Relaxed crystal structures

GdPdAuIn (F-43m), relaxed in r2SCAN:
{"group": "F-43m", "cell": {"a": 6.897}, "sites": [["Gd", "4a", 0, 0, 0], ["In", "4b", 0.5, 0.5, 0.5], ["Pd", "4c", 0.25, 0.25, 0.25], ["Au", "4d", 0.75, 0.75, 0.75]]}

GdPdAgIn (F-43m), relaxed in r2SCAN:
{"group": "F-43m", "cell": {"a": 6.898}, "sites": [["Gd", "4a", 0, 0, 0], ["In", "4b", 0.5, 0.5, 0.5], ["Pd", "4c", 0.25, 0.25, 0.25], ["Ag", "4d", 0.75, 0.75, 0.75]]}

GdPdAuIn (P4/nmm), relaxed in r2SCAN:
{"group": "P4/nmm", "origin": 2, "cell": {"a": 4.855, "c": 6.969}, "sites": [["Pd", "2a", 0.75, 0.25, 0], ["Au", "2b", 0.75, 0.25, 0.5], ["Gd", "2c", 0.25, 0.25, 0.2473], ["In", "2c", 0.25, 0.25, 0.7661]]}

GdPdAuIn (R-3m), relaxed in r2SCAN:
{"group": "R-3m", "cell": {"a": 4.787, "c": 24.969}, "sites": [["Gd", "3a", 0, 0, 0], ["Gd", "3b", 0, 0, 0.5], ["Pd", "6c", 0, 0, 0.1222], ["In", "6c", 0, 0, 0.2452], ["Au", "6c", 0, 0, 0.3829]]}
